Relaxed crystal structures

CaCuBi (P63/mmc), relaxed in r2SCAN+rVV10:
{"group": "P6_3/mmc", "cell": {"a": 4.537, "c": 8.201}, "sites": [["Ca", "2a", 0, 0, 0], ["Cu", "2c", "1/3", "2/3", 0.25], ["Bi", "2d", "1/3", "2/3", 0.75]]}

Pd2Bi (P63/mmc), relaxed in r2SCAN+rVV10:
{"group": "P6_3/mmc", "cell": {"a": 4.701, "c": 5.762}, "sites": [["Pd", "2a", 0, 0, 0], ["Pd", "2c", "1/3", "2/3", 0.25], ["Bi", "2d", "1/3", "2/3", 0.75]]}

Pt2Bi (P63/mmc), relaxed in r2SCAN+rVV10:
{"group": "P6_3/mmc", "cell": {"a": 4.79, "c": 5.677}, "sites": [["Pt", "2a", 0, 0, 0], ["Pt", "2c", "1/3", "2/3", 0.25], ["Bi", "2d", "1/3", "2/3", 0.75]]}

Rh2Bi (P63/mmc), relaxed in r2SCAN+rVV10:
{"group": "P6_3/mmc", "cell": {"a": 4.531, "c": 5.696}, "sites": [["Rh", "2a", 0, 0, 0], ["Rh", "2c", "1/3", "2/3", 0.25], ["Bi", "2d", "1/3", "2/3", 0.75]]}

PdAuBi (P63/mmc), relaxed in r2SCAN+rVV10:
{"group": "P6_3/mmc", "cell": {"a": 4.9, "c": 5.717}, "sites": [["Au", "2a", 0, 0, 0], ["Pd", "2c", "1/3", "2/3", 0.25], ["Bi", "2d", "1/3", "2/3", 0.75]]}

PdAgBi (P63/mmc), relaxed in r2SCAN+rVV10:
{"group": "P6_3/mmc", "cell": {"a": 4.844, "c": 5.852}, "sites": [["Ag", "2a", 0, 0, 0], ["Pd", "2c", "1/3", "2/3", 0.25], ["Bi", "2d", "1/3", "2/3", 0.75]]}

LiPdBi (P63/mmc), relaxed in r2SCAN+rVV10:
{"group": "P6_3/mmc", "cell": {"a": 4.738, "c": 5.9}, "sites": [["Li", "2a", 0, 0, 0], ["Pd", "2c", "1/3", "2/3", 0.25], ["Bi", "2d", "1/3", "2/3", 0.75]]}

BiPdTe (P63/mmc), relaxed in r2SCAN+rVV10:
{"group": "P6_3/mmc", "cell": {"a": 4.654, "c": 7.926}, "sites": [["Bi", "2a", 0, 0, 0], ["Pd", "2c", "1/3", "2/3", 0.25], ["Te", "2d", "1/3", "2/3", 0.75]]}

LiPtBi (P63/mmc), relaxed in r2SCAN+rVV10:
{"group": "P6_3/mmc", "cell": {"a": 4.737, "c": 5.919}, "sites": [["Li", "2a", 0, 0, 0], ["Pt", "2c", "1/3", "2/3", 0.25], ["Bi", "2d", "1/3", "2/3", 0.75]]}

LiNiBi (P63/mmc), relaxed in r2SCAN+rVV10:
{"group": "P6_3/mmc", "cell": {"a": 4.501, "c": 5.745}, "sites": [["Li", "2a", 0, 0, 0], ["Ni", "2c", "1/3", "2/3", 0.25], ["Bi", "2d", "1/3", "2/3", 0.75]]}

MgPdBi (P63/mmc), relaxed in r2SCAN+rVV10:
{"group": "P6_3/mmc", "cell": {"a": 4.787, "c": 6.273}, "sites": [["Mg", "2a", 0, 0, 0], ["Pd", "2c", "1/3", "2/3", 0.25], ["Bi", "2d", "1/3", "2/3", 0.75]]}
